Relaxed structures from a DFT study of interstitial H in amorphous In-Ga oxide (In:Ga = 1:1)

They can include metastable forms and reference structures, such as a clean host or a free molecule. Learned potentials proposed many of the starting structures, and made any amorphous part.

A periodic cell (Ga36HIn36O108, charge +1), relaxed in HSE06:
181
Lattice="13.2311 0 0 0 13.2311 0 0 0 13.2311" pbc="T T T"
In 3.027 0.727 0.006
Ga 0.879 3.448 0.044
O 6.731 3.848 0.179
In 11.272 1.13 0.258
O 6.857 6.699 0.254
In 4.655 10.445 0.322
O 9.11 5.021 0.365
H 6.69 12.123 0.636
O 4.287 8.465 0.829
In 10.987 4.318 0.856
O 12.567 5.556 0.909
O 12.792 2.583 1.005
O 9.103 11.894 1.049
O 1.887 4.551 1.069
Ga 0.226 9.19 1.21
O 4.674 5.618 1.297
O 1.819 7.553 1.304
O 6.218 11.556 1.263
Ga 7.623 5.082 1.431
O 12.351 13.086 1.397
In 6.079 2.382 1.563
O 11.83 10.128 1.66
O 2.061 0.701 1.845
O 9.847 1.446 1.84
In 5.631 7.355 2.013
In 7.965 10.305 1.995
Ga 3.435 4.544 2.073
O 1.609 9.986 2.16
O 7.151 0.79 2.29
O 4.166 2.878 2.299
Ga 2.996 8.77 2.301
In 0.772 6 2.389
Ga 8.989 13.118 2.465
O 4.299 0.056 2.578
O 4.069 10.411 2.613
Ga 11.987 11.706 2.613
In 2.461 11.89 2.603
In 0.183 1.173 2.689
O 7.155 3.804 2.794
O 7.237 6.309 2.812
O 12.918 7.993 2.764
Ga 11.1 8.727 2.812
O 9.343 9.16 2.847
O 10.436 4.089 2.865
Ga 6.004 12.708 2.897
O 6.626 8.986 3.131
Ga 3.324 1.534 3.265
Ga 10.367 2.346 3.353
O 10.381 6.964 3.4
O 2.526 5.302 3.483
O 7.795 11.913 3.49
O 0.385 12.196 3.487
O 10.502 12.417 3.533
O 4.046 7.822 3.613
O 1.664 2.173 3.951
Ga 11.035 5.413 4.026
O 12.857 5.368 4.037
In 8.471 7.669 3.986
O 11.953 1.754 4.09
Ga 6.7 4.943 4.2
O 11.746 9.854 4.261
In 5.128 9.826 4.355
Ga 0.003 8.641 4.497
O 9.334 1.556 4.7
O 4.913 5.015 4.747
Ga 3.45 6.334 4.705
O 5.511 12.011 4.653
O 2.628 12.365 4.736
O 1.529 7.206 4.95
O 4.274 1.545 4.965
O 7.688 6.167 5.247
O 1.198 9.821 5.18
In 11 0.211 5.302
Ga 1.001 11.64 5.305
Ga 4.145 12.993 5.525
Ga 1.426 2.747 5.642
In 7.48 11.982 5.569
O 6.999 3.58 5.723
O 10.55 4.759 5.698
Ga 0.195 6.037 5.665
O 12.292 7.664 5.818
O 9.217 8.642 5.766
Ga 8.1 2.109 5.906
In 4.761 3.327 6.016
In 10.707 10.097 5.972
O 12.627 12.303 6.011
O 3.97 9.7 6.072
O 6.763 10.105 6.208
O 0.183 3.991 6.281
O 7.134 0.661 6.39
O 9.494 11.884 6.391
O 3.568 6.824 6.544
In 2.282 8.55 6.458
In 8.656 4.992 6.553
O 2.756 3.529 6.68
O 1.401 1.347 6.928
In 11.483 3.305 6.918
O 11.66 1.263 7.093
Ga 8 8.917 7.055
O 9.259 2.95 7.226
O 4.441 12.813 7.325
Ga 0.01 0.214 7.363
O 1.491 11.555 7.356
O 0.415 6.379 7.483
In 5.199 9.412 7.639
O 11.924 9.873 7.637
Ga 12.578 7.952 7.673
O 6.673 8.009 7.892
O 4.676 2.448 7.99
Ga 2.796 2.072 8.126
O 1.043 8.888 8.137
In 6.015 0.75 8.229
In 0.874 4.574 8.311
O 8.68 5.844 8.339
Ga 3.872 6.342 8.313
O 8.927 9.835 8.34
Ga 8.994 11.72 8.251
O 5.452 5.374 8.527
Ga 0.201 10.759 8.554
O 7.294 12.237 8.605
In 3.063 12.006 8.691
O 12.064 4.129 8.775
O 7.056 2.556 8.916
Ga 8.868 2.656 9.024
O 11.29 7.628 8.956
O 3.84 8.137 8.975
O 13.018 12.595 8.985
O 2.592 5.394 9.182
O 4.823 10.585 9.307
O 2.599 0.664 9.38
O 1.696 2.949 9.437
Ga 5.788 3.803 9.44
In 7.051 6.616 9.423
O 10.398 11.693 9.355
In 10.66 9.566 9.545
O 9.494 1.039 9.629
In 10.161 6.089 9.756
In 11.406 0.108 10.049
In 1.753 8.705 10.099
O 1.974 10.889 10.114
O 9.606 3.862 10.174
O 12.798 9.751 10.181
O 5.512 0.315 10.29
In 6.349 11.659 10.418
Ga 1.318 1.355 10.634
O 8.747 7.457 10.552
Ga 4.744 9.042 10.601
O 12.673 1.64 10.709
O 4.763 3.172 10.84
In 11.8 3.571 10.812
O 6.92 4.857 10.784
In 2.675 4.172 10.93
O 5.955 7.674 10.907
Ga 8.77 0.504 11.271
O 1.295 7.157 11.344
O 11.242 5.556 11.393
Ga 5.708 1.684 11.507
O 8.055 12.071 11.532
O 3.222 9.025 11.627
O 7.607 1.837 11.746
O 0.46 4.381 11.705
O 10.547 10.155 11.673
O 5.718 10.234 11.779
O 1.517 0.003 11.884
O 3.711 5.662 11.872
Ga 1.81 11.435 11.92
In 8.487 3.788 11.993
Ga 12.314 9.787 12
O 10.421 13.209 11.983
O 2.14 2.453 12.2
In 7.649 8.069 12.15
In 12.867 6.41 12.259
In 5.603 5.335 12.438
O 10.591 2.923 12.546
Ga 9.271 11.109 12.609
In 2.878 7.283 12.775
O 0.54 10.504 12.824
O 12.466 8.289 13.065
O 5.022 1.306 13.151
O 8.216 9.651 13.228
O 3.158 11.77 13.225

A periodic cell (Ga36HIn36O108, charge -1), relaxed in r2SCAN:
181
Lattice="13.2311 0 0 0 13.2311 0 0 0 13.2311" pbc="T T T"
In 3.036 0.7 0.078
Ga 0.865 3.396 0.068
O 3.17 11.746 0.078
O 6.716 3.898 0.191
O 6.914 6.755 0.239
In 11.185 0.994 0.307
O 9.138 5.005 0.353
In 4.836 10.603 0.474
O 4.314 8.552 0.822
In 11.009 4.239 0.86
O 12.543 5.545 0.914
O 12.762 2.548 1.045
O 1.874 4.58 1.015
O 9.37 11.794 1.141
Ga 0.248 9.146 1.189
O 4.664 5.671 1.281
O 1.825 7.576 1.297
Ga 7.662 5.141 1.42
O 6.315 11.624 1.453
In 5.992 2.477 1.596
O 11.86 10.097 1.645
O 12.261 13.044 1.59
O 1.978 0.738 1.875
In 7.942 10.369 1.945
O 9.845 1.329 2.014
Ga 3.406 4.594 2.04
In 5.65 7.418 1.999
O 1.555 9.978 2.224
O 4.074 2.913 2.303
Ga 2.999 8.809 2.29
In 0.74 6.002 2.379
O 4.23 0.061 2.526
In 2.45 11.895 2.638
Ga 9.389 12.869 2.63
O 12.911 7.944 2.747
O 4.024 10.41 2.68
In 0.111 1.173 2.782
O 7.199 3.854 2.773
O 7.242 6.355 2.816
Ga 11.083 8.703 2.777
Ga 12.106 11.56 2.77
O 10.407 4.075 2.864
O 9.335 9.217 2.87
Ga 5.968 12.715 2.912
O 6.706 1.21 3.119
O 6.651 8.989 3.191
Ga 3.265 1.536 3.276
O 10.36 6.961 3.372
Ga 10.33 2.368 3.462
O 2.491 5.304 3.463
O 7.916 12.087 3.516
O 4.04 7.829 3.601
O 0.455 12.186 3.578
O 10.676 12.255 3.826
O 1.608 2.201 3.982
O 12.833 5.329 4.028
Ga 10.998 5.407 4.045
In 8.476 7.701 4.043
O 11.906 1.78 4.242
Ga 6.695 4.992 4.186
O 11.825 9.849 4.2
In 5.123 9.814 4.386
Ga 0.054 8.614 4.468
O 5.503 11.963 4.624
O 9.237 1.591 4.737
O 4.891 5.067 4.698
Ga 3.428 6.35 4.672
Ga 7.396 1.812 4.779
O 2.661 12.369 4.79
O 1.528 7.205 4.913
O 4.215 1.566 4.967
O 1.193 9.813 5.237
O 7.778 6.067 5.27
Ga 1.042 11.644 5.396
In 10.921 0.31 5.524
O 6.882 3.459 5.515
Ga 4.194 13.004 5.54
Ga 0.183 6.017 5.647
In 7.481 11.964 5.591
Ga 1.381 2.764 5.678
O 10.525 4.712 5.678
O 12.287 7.637 5.766
O 9.286 8.761 5.762
In 10.793 10.275 5.898
In 4.701 3.384 6.007
O 6.912 0.654 6.142
O 3.965 9.712 6.111
O 12.6 12.282 6.07
O 6.776 10.093 6.21
O 0.143 4.013 6.324
O 3.57 6.799 6.524
In 2.297 8.519 6.483
O 9.492 11.946 6.455
In 8.582 4.662 6.556
O 2.705 3.605 6.684
O 1.413 1.353 6.947
In 11.462 3.325 7.016
Ga 8.046 8.919 7.056
O 11.73 1.258 7.264
O 4.471 12.802 7.338
Ga 0.063 0.168 7.442
O 9.445 2.949 7.42
O 0.493 6.437 7.444
O 1.496 11.615 7.386
Ga 12.571 7.972 7.615
O 11.922 9.861 7.611
In 5.227 9.408 7.666
O 6.689 7.965 7.806
O 4.631 2.457 7.958
In 6.056 0.825 8.14
O 1.045 8.921 8.127
Ga 2.777 2.09 8.151
O 8.689 5.822 8.236
In 0.881 4.631 8.334
Ga 3.896 6.348 8.304
Ga 8.994 11.723 8.317
O 8.814 9.842 8.442
O 5.47 5.372 8.468
Ga 0.199 10.741 8.586
O 7.315 12.344 8.561
O 7.068 2.647 8.744
In 3.124 12.022 8.738
O 12.057 4.274 8.847
O 11.316 7.58 8.904
O 3.848 8.146 8.947
Ga 8.875 2.569 9.108
O 13.063 12.56 9.074
O 2.606 5.437 9.203
O 4.901 10.602 9.335
O 10.473 11.632 9.296
O 2.58 0.677 9.4
O 1.672 2.972 9.448
Ga 5.817 3.829 9.436
In 7.115 6.627 9.368
In 10.617 9.476 9.546
In 10.217 5.971 9.648
O 9.553 1.072 9.954
In 11.413 0.028 10.142
In 1.79 8.665 10.07
O 2.021 10.878 10.119
O 5.409 0.324 10.232
O 9.59 3.87 10.217
O 12.829 9.696 10.164
O 8.837 7.449 10.484
In 6.418 11.752 10.454
Ga 1.318 1.328 10.674
O 12.689 1.621 10.736
Ga 4.802 9.124 10.663
O 4.689 3.211 10.774
In 11.779 3.53 10.843
O 6.902 4.905 10.755
O 6.031 7.748 10.871
In 2.66 4.188 10.952
O 1.312 7.126 11.343
Ga 5.601 1.709 11.45
O 7.426 2.006 11.407
O 11.219 5.536 11.408
O 8.175 12.093 11.484
Ga 8.756 0.621 11.639
O 3.231 9.025 11.596
O 10.555 10 11.65
O 0.461 4.347 11.727
O 3.732 5.703 11.843
O 5.72 10.333 11.826
Ga 1.881 11.385 11.944
O 1.552 13.189 11.914
In 8.448 3.782 11.989
Ga 12.341 9.746 11.973
In 7.769 8.121 12.101
O 10.672 12.831 12.071
O 2.149 2.425 12.229
In 12.865 6.376 12.244
In 5.63 5.419 12.417
O 10.605 2.833 12.571
Ga 9.444 11.192 12.59
In 2.905 7.317 12.779
O 0.585 10.442 12.815
O 12.472 8.252 13.062
H 8.836 1.012 13.161
O 5.031 1.37 13.168
O 8.285 9.718 13.187

A periodic cell (Ga36HIn36O108, charge -1), relaxed in HSE06:
181
Lattice="13.2311 0 0 0 13.2311 0 0 0 13.2311" pbc="T T T"
In 3.028 0.703 0.074
Ga 0.87 3.404 0.065
O 3.171 11.755 0.074
O 6.7 3.888 0.207
O 6.889 6.741 0.245
In 11.187 1.008 0.296
O 9.121 4.981 0.364
In 4.818 10.608 0.487
O 4.316 8.551 0.825
In 11.009 4.257 0.858
O 12.539 5.557 0.903
O 12.78 2.547 1.04
O 1.857 4.562 1.056
O 9.36 11.778 1.125
Ga 0.235 9.156 1.19
O 4.676 5.644 1.317
O 1.831 7.558 1.291
Ga 7.642 5.131 1.427
O 6.304 11.59 1.476
In 5.977 2.477 1.613
O 12.272 13.064 1.569
O 11.862 10.098 1.67
O 1.994 0.727 1.873
In 7.943 10.355 1.929
O 9.84 1.317 1.998
In 5.632 7.405 2.012
Ga 3.395 4.589 2.063
O 1.569 9.977 2.179
O 4.071 2.91 2.326
Ga 2.993 8.796 2.28
In 0.734 6.005 2.378
O 4.229 0.045 2.544
In 2.45 11.886 2.645
Ga 9.388 12.858 2.606
O 4.01 10.399 2.684
Ga 12.12 11.587 2.739
In 0.127 1.186 2.752
O 7.186 3.85 2.777
O 7.227 6.346 2.818
O 12.913 7.954 2.754
Ga 11.078 8.707 2.795
O 9.315 9.177 2.836
O 10.431 4.063 2.858
Ga 5.969 12.709 2.915
O 6.704 1.204 3.119
O 6.638 8.976 3.192
Ga 3.269 1.521 3.281
Ga 10.334 2.351 3.44
O 10.36 6.956 3.387
O 2.483 5.318 3.474
O 7.924 12.082 3.506
O 4.027 7.819 3.596
O 0.467 12.172 3.56
O 10.687 12.256 3.788
O 1.613 2.175 3.99
O 12.832 5.349 4.031
Ga 11 5.399 4.044
In 8.468 7.678 4.025
O 11.91 1.754 4.195
Ga 6.686 4.972 4.196
O 11.792 9.821 4.23
In 5.117 9.809 4.368
Ga 0.036 8.605 4.486
O 5.511 11.948 4.622
O 9.249 1.585 4.724
O 4.887 5.056 4.718
Ga 3.426 6.348 4.684
Ga 7.408 1.8 4.782
O 2.668 12.354 4.793
O 1.512 7.207 4.941
O 4.218 1.544 4.969
O 1.191 9.809 5.219
O 7.78 6.046 5.259
Ga 1.052 11.637 5.396
In 10.946 0.285 5.476
O 6.877 3.44 5.513
Ga 4.201 12.985 5.542
In 7.489 11.954 5.568
Ga 1.383 2.752 5.679
O 10.53 4.714 5.68
Ga 0.176 6.016 5.659
O 12.281 7.636 5.792
O 9.239 8.728 5.753
In 10.75 10.197 5.915
In 4.702 3.355 5.992
O 6.931 0.633 6.142
O 3.989 9.669 6.095
O 12.647 12.318 6.06
O 6.781 10.116 6.242
O 0.148 3.998 6.318
O 9.499 11.911 6.425
O 3.543 6.792 6.529
In 2.295 8.533 6.474
In 8.599 4.696 6.567
O 2.716 3.578 6.678
O 1.407 1.355 6.958
In 11.456 3.334 7.016
Ga 8.028 8.925 7.066
O 11.7 1.273 7.202
O 4.474 12.795 7.341
Ga 0.027 0.216 7.429
O 9.441 2.997 7.441
O 1.533 11.544 7.389
O 0.438 6.395 7.465
Ga 12.568 7.953 7.639
O 11.927 9.865 7.597
In 5.219 9.411 7.671
O 6.682 7.983 7.833
O 4.643 2.44 7.937
In 6.063 0.822 8.139
Ga 2.791 2.086 8.146
O 1.038 8.886 8.121
In 0.882 4.606 8.334
O 8.668 5.83 8.259
Ga 3.877 6.354 8.306
Ga 8.995 11.725 8.287
O 8.86 9.844 8.414
O 5.453 5.388 8.51
Ga 0.204 10.748 8.55
O 7.336 12.364 8.585
In 3.114 12.028 8.733
O 7.065 2.639 8.784
O 12.085 4.212 8.845
O 11.283 7.61 8.915
O 3.826 8.155 8.927
O 13.055 12.569 9.034
Ga 8.879 2.599 9.122
O 2.591 5.438 9.206
O 4.926 10.603 9.334
O 10.468 11.673 9.275
O 2.583 0.676 9.391
O 1.702 2.973 9.447
In 7.087 6.636 9.388
Ga 5.824 3.839 9.456
In 10.66 9.537 9.522
In 10.178 6.013 9.681
O 9.581 1.113 9.969
In 1.823 8.681 10.047
In 11.426 0.037 10.146
O 12.837 9.734 10.14
O 2.053 10.882 10.133
O 5.429 0.34 10.236
O 9.577 3.899 10.243
O 8.785 7.397 10.531
In 6.426 11.778 10.464
Ga 1.329 1.343 10.669
O 12.702 1.632 10.709
Ga 4.818 9.174 10.681
O 4.687 3.209 10.774
In 11.788 3.544 10.841
O 6.873 4.914 10.787
In 2.666 4.19 10.948
O 6.032 7.798 10.872
O 1.303 7.175 11.337
O 11.257 5.557 11.372
Ga 5.603 1.715 11.461
O 7.429 2.007 11.45
O 8.184 12.113 11.488
Ga 8.778 0.634 11.631
O 3.244 9.021 11.587
O 10.569 10.017 11.627
O 0.474 4.363 11.731
O 5.696 10.397 11.839
O 3.708 5.686 11.898
Ga 1.881 11.398 11.945
O 1.574 13.203 11.902
In 8.427 3.793 11.994
Ga 12.355 9.754 11.952
In 7.747 8.102 12.126
O 10.699 12.838 12.064
O 2.149 2.435 12.228
In 12.878 6.389 12.24
In 5.604 5.395 12.454
O 10.647 2.859 12.575
Ga 9.443 11.189 12.574
In 2.89 7.34 12.762
O 0.573 10.467 12.803
O 12.485 8.268 13.048
H 8.902 1.038 13.15
O 5.012 1.382 13.174
O 8.28 9.712 13.168

A periodic cell (Ga36HIn36O108, charge -1), relaxed in r2SCAN:
181
Lattice="13.2311 0 0 0 13.2311 0 0 0 13.2311" pbc="T T T"
O 8.288 9.717 0.028
Ga 0.918 3.326 0.086
H 5.399 1.862 0.186
O 6.829 4.055 0.246
In 11.181 1.031 0.262
O 6.918 6.834 0.304
O 2.974 11.564 0.254
O 9.228 5.11 0.364
In 4.756 10.575 0.613
In 11.043 4.245 0.875
O 12.578 5.532 0.936
O 4.24 8.518 0.892
O 12.755 2.544 1.031
O 1.895 4.517 1.054
O 9.285 11.889 1.098
Ga 0.228 9.084 1.216
O 4.637 5.699 1.297
O 1.781 7.544 1.313
Ga 7.762 5.242 1.449
O 12.296 13.036 1.447
O 6.284 11.624 1.486
O 11.834 10.076 1.633
In 6.11 2.614 1.67
O 2.023 0.78 1.801
O 9.791 1.374 1.914
In 5.627 7.426 2.037
In 7.925 10.406 2.002
Ga 3.421 4.59 2.083
O 1.501 9.911 2.317
O 4.159 2.96 2.406
In 0.75 5.976 2.409
Ga 2.956 8.77 2.369
O 4.249 0.051 2.499
In 2.433 11.869 2.6
Ga 9.324 12.932 2.616
In 0.142 1.149 2.726
Ga 12.091 11.587 2.675
O 7.325 3.908 2.839
O 12.879 7.924 2.779
Ga 11.066 8.726 2.805
O 3.993 10.378 2.754
O 10.434 4.087 2.871
O 7.232 6.381 2.855
O 9.337 9.31 2.963
Ga 5.989 12.745 2.955
O 6.746 1.242 3.11
Ga 3.298 1.534 3.238
O 6.63 9.001 3.183
O 10.311 6.981 3.325
Ga 10.358 2.357 3.395
O 2.493 5.31 3.497
O 0.45 12.2 3.496
O 7.9 12.118 3.557
O 4.029 7.828 3.678
O 10.696 12.325 3.693
O 1.63 2.158 3.968
O 12.826 5.358 4.047
Ga 10.996 5.457 4.023
In 8.443 7.749 4.042
O 11.925 1.752 4.162
Ga 6.696 5.034 4.229
O 11.834 9.868 4.215
Ga 0.069 8.637 4.471
In 5.135 9.812 4.454
O 9.276 1.589 4.675
Ga 7.451 1.897 4.729
O 4.889 5.075 4.743
Ga 3.418 6.343 4.735
O 5.5 11.968 4.661
O 2.651 12.375 4.767
O 4.188 1.563 4.974
O 1.532 7.21 4.967
O 1.226 9.82 5.239
O 7.725 6.16 5.324
Ga 1.045 11.645 5.353
In 10.947 0.264 5.461
O 6.916 3.519 5.522
Ga 4.177 13.007 5.55
Ga 1.45 2.711 5.675
O 10.584 4.834 5.696
Ga 0.168 6.032 5.67
In 7.454 11.99 5.704
O 12.3 7.688 5.798
O 9.31 8.623 5.798
In 10.785 10.141 5.935
O 6.863 0.76 6.026
In 4.741 3.353 6.021
O 12.659 12.316 6.017
O 6.784 9.971 6.113
O 3.986 9.764 6.223
O 0.201 3.97 6.283
O 9.608 11.898 6.355
In 8.636 4.777 6.538
In 2.323 8.555 6.516
O 3.552 6.804 6.591
O 2.744 3.562 6.72
In 11.513 3.331 6.949
O 1.461 1.317 6.98
Ga 8.04 8.831 7.052
O 11.733 1.251 7.219
O 9.482 3.029 7.304
Ga 0.064 0.161 7.418
O 1.48 11.574 7.399
O 4.458 12.822 7.356
O 0.414 6.368 7.482
Ga 12.57 7.954 7.659
In 5.32 9.591 7.747
O 11.942 9.874 7.662
O 7.301 12.176 7.934
In 6.192 0.816 8.033
O 4.69 2.44 8.001
O 6.669 8.045 7.962
Ga 2.844 2.022 8.181
O 1.039 8.87 8.16
Ga 9.003 11.691 8.212
In 0.948 4.554 8.301
O 8.681 5.849 8.281
O 8.927 9.808 8.326
Ga 3.903 6.37 8.366
O 5.452 5.365 8.563
Ga 0.219 10.731 8.647
O 7.12 2.729 8.73
In 3.087 11.966 8.707
O 12.147 4.14 8.825
O 11.293 7.594 8.941
Ga 8.917 2.692 8.981
O 3.863 8.174 9.028
O 13.026 12.571 9.063
O 2.619 5.4 9.233
O 10.375 11.675 9.347
In 7.084 6.595 9.426
O 2.679 0.618 9.462
O 1.726 2.898 9.477
Ga 5.809 3.775 9.474
O 4.848 10.668 9.486
O 9.423 1.024 9.601
In 10.628 9.523 9.559
In 10.171 6.03 9.72
In 11.347 0.11 10.045
O 6.293 0.488 10.092
In 1.751 8.605 10.104
O 1.941 10.822 10.104
O 9.628 3.848 10.22
O 12.784 9.672 10.22
O 8.775 7.474 10.548
Ga 1.328 1.247 10.68
Ga 4.729 9.028 10.7
O 12.677 1.576 10.784
In 11.827 3.53 10.83
O 6.937 4.847 10.796
O 4.785 3.075 10.869
In 2.699 4.116 10.975
O 5.944 7.632 10.96
In 5.951 11.882 10.958
Ga 8.576 0.474 11.168
O 11.262 5.519 11.386
O 1.331 7.062 11.378
O 8.005 11.979 11.434
Ga 5.715 1.589 11.561
O 3.155 9.01 11.65
O 10.533 10.152 11.67
O 0.495 4.287 11.755
O 7.612 1.848 11.933
O 3.75 5.636 11.878
O 1.474 13.065 11.888
In 8.517 3.792 12.044
Ga 12.265 9.704 12.034
O 5.668 10.127 11.991
Ga 1.818 11.261 11.967
O 10.282 13.152 11.961
O 4.759 0.078 12.132
In 7.669 8.196 12.129
O 2.179 2.324 12.241
In 12.887 6.342 12.274
In 5.679 5.478 12.438
O 10.577 2.862 12.575
Ga 9.294 11.206 12.594
In 2.915 7.258 12.828
O 0.525 10.361 12.864
O 12.395 8.196 13.088
In 3.026 0.512 13.215

A periodic cell (Ga36HIn36O108, charge -1), relaxed in HSE06:
181
Lattice="13.2311 0 0 0 13.2311 0 0 0 13.2311" pbc="T T T"
O 8.23 9.698 0.015
Ga 0.924 3.34 0.081
H 5.426 1.82 0.242
O 6.837 4.031 0.248
O 2.98 11.581 0.245
In 11.202 1.065 0.265
O 6.886 6.805 0.308
O 9.214 5.111 0.372
In 4.738 10.57 0.631
In 11.038 4.279 0.873
O 12.585 5.54 0.921
O 4.245 8.505 0.897
O 12.771 2.543 1.019
O 1.885 4.499 1.092
O 9.263 11.851 1.086
Ga 0.222 9.092 1.217
O 4.662 5.657 1.335
O 1.786 7.528 1.307
O 12.313 13.053 1.423
Ga 7.742 5.229 1.453
O 6.269 11.595 1.517
In 6.1 2.599 1.69
O 11.842 10.074 1.655
O 2.043 0.778 1.794
O 9.787 1.346 1.897
In 7.907 10.384 2.006
Ga 3.414 4.581 2.108
In 5.61 7.407 2.056
O 1.522 9.912 2.274
O 4.159 2.958 2.437
In 0.748 5.976 2.408
Ga 2.953 8.755 2.364
O 4.243 0.032 2.533
Ga 12.11 11.612 2.635
In 2.442 11.863 2.603
Ga 9.322 12.904 2.593
In 0.164 1.151 2.702
O 7.309 3.904 2.835
O 12.887 7.93 2.783
Ga 11.065 8.722 2.817
O 3.985 10.363 2.759
O 10.456 4.068 2.862
O 7.223 6.372 2.857
O 9.314 9.243 2.895
Ga 5.99 12.739 2.966
O 6.751 1.23 3.12
Ga 3.3 1.523 3.245
O 6.616 8.982 3.196
O 10.324 6.966 3.347
Ga 10.359 2.333 3.369
O 2.488 5.323 3.507
O 0.462 12.189 3.473
O 7.911 12.103 3.559
O 4.017 7.814 3.673
O 10.708 12.315 3.656
O 1.63 2.136 3.974
Ga 11.002 5.434 4.027
O 12.83 5.369 4.048
In 8.447 7.718 4.028
O 11.928 1.718 4.108
Ga 6.691 5.014 4.237
O 11.795 9.826 4.245
In 5.135 9.815 4.448
Ga 0.04 8.615 4.494
O 9.289 1.59 4.668
Ga 7.464 1.891 4.731
Ga 3.417 6.339 4.747
O 5.506 11.959 4.665
O 4.888 5.068 4.763
O 2.654 12.348 4.769
O 4.176 1.545 4.982
O 1.516 7.205 4.994
O 1.208 9.807 5.227
O 7.74 6.132 5.311
Ga 1.051 11.63 5.348
In 10.969 0.242 5.414
O 6.91 3.504 5.517
Ga 4.176 12.991 5.548
Ga 1.449 2.704 5.674
O 10.588 4.818 5.698
Ga 0.162 6.021 5.683
In 7.458 11.998 5.705
O 12.29 7.67 5.826
O 9.262 8.627 5.777
O 6.861 0.757 6.018
In 4.736 3.33 6.005
In 10.758 10.096 5.955
O 12.694 12.337 6.002
O 6.766 10.004 6.139
O 3.993 9.717 6.202
O 0.199 3.96 6.279
O 9.633 11.886 6.327
In 2.308 8.558 6.508
In 8.652 4.799 6.553
O 3.533 6.803 6.599
O 2.743 3.552 6.711
O 1.457 1.32 6.984
In 11.508 3.333 6.96
Ga 8.021 8.871 7.05
O 11.72 1.261 7.151
O 9.481 3.068 7.338
Ga 0.042 0.194 7.399
O 1.503 11.522 7.407
O 4.456 12.801 7.351
O 0.376 6.334 7.499
Ga 12.569 7.935 7.682
In 5.29 9.574 7.747
O 11.949 9.873 7.653
O 7.352 12.223 7.915
In 6.185 0.82 8.015
O 4.691 2.422 7.964
O 6.675 8.073 7.973
Ga 2.854 2.02 8.171
O 1.036 8.842 8.164
Ga 9.038 11.713 8.184
In 0.956 4.536 8.295
O 8.665 5.851 8.303
O 8.974 9.828 8.289
Ga 3.89 6.378 8.37
O 5.446 5.392 8.598
Ga 0.218 10.738 8.625
In 3.082 11.974 8.709
O 7.114 2.73 8.765
O 12.18 4.081 8.826
Ga 8.913 2.71 9.006
O 11.272 7.617 8.955
O 3.856 8.181 9.024
O 13.014 12.582 9.025
O 2.61 5.404 9.235
O 2.671 0.62 9.449
In 7.07 6.624 9.435
O 10.378 11.702 9.354
O 1.758 2.906 9.476
Ga 5.842 3.816 9.504
In 10.654 9.563 9.543
O 4.863 10.671 9.476
O 9.455 1.056 9.626
In 10.146 6.061 9.742
In 11.369 0.121 10.057
O 6.222 0.476 10.057
In 1.778 8.625 10.093
O 1.957 10.83 10.12
O 9.622 3.873 10.242
O 12.776 9.714 10.209
O 8.753 7.446 10.576
Ga 1.342 1.272 10.677
Ga 4.741 9.073 10.704
O 12.691 1.595 10.765
In 11.834 3.546 10.831
O 6.926 4.879 10.824
O 4.798 3.099 10.871
O 5.962 7.697 10.948
In 2.697 4.133 10.971
In 5.949 11.911 10.975
Ga 8.635 0.489 11.198
O 11.295 5.539 11.352
O 1.322 7.102 11.373
Ga 5.723 1.597 11.512
O 8.008 12.016 11.451
O 3.166 9.005 11.641
O 10.521 10.151 11.667
O 0.507 4.304 11.756
O 7.611 1.86 11.884
O 3.735 5.63 11.923
O 1.488 13.088 11.88
In 8.511 3.802 12.05
Ga 12.264 9.719 12.024
O 5.619 10.194 12.004
Ga 1.808 11.284 11.972
O 10.323 13.191 11.966
O 4.77 0.127 12.151
O 2.185 2.344 12.235
In 7.667 8.14 12.154
In 12.896 6.358 12.267
In 5.653 5.428 12.48
O 10.594 2.894 12.585
Ga 9.252 11.161 12.594
In 2.903 7.282 12.813
O 0.507 10.39 12.857
O 12.41 8.213 13.075
In 3.025 0.524 13.206
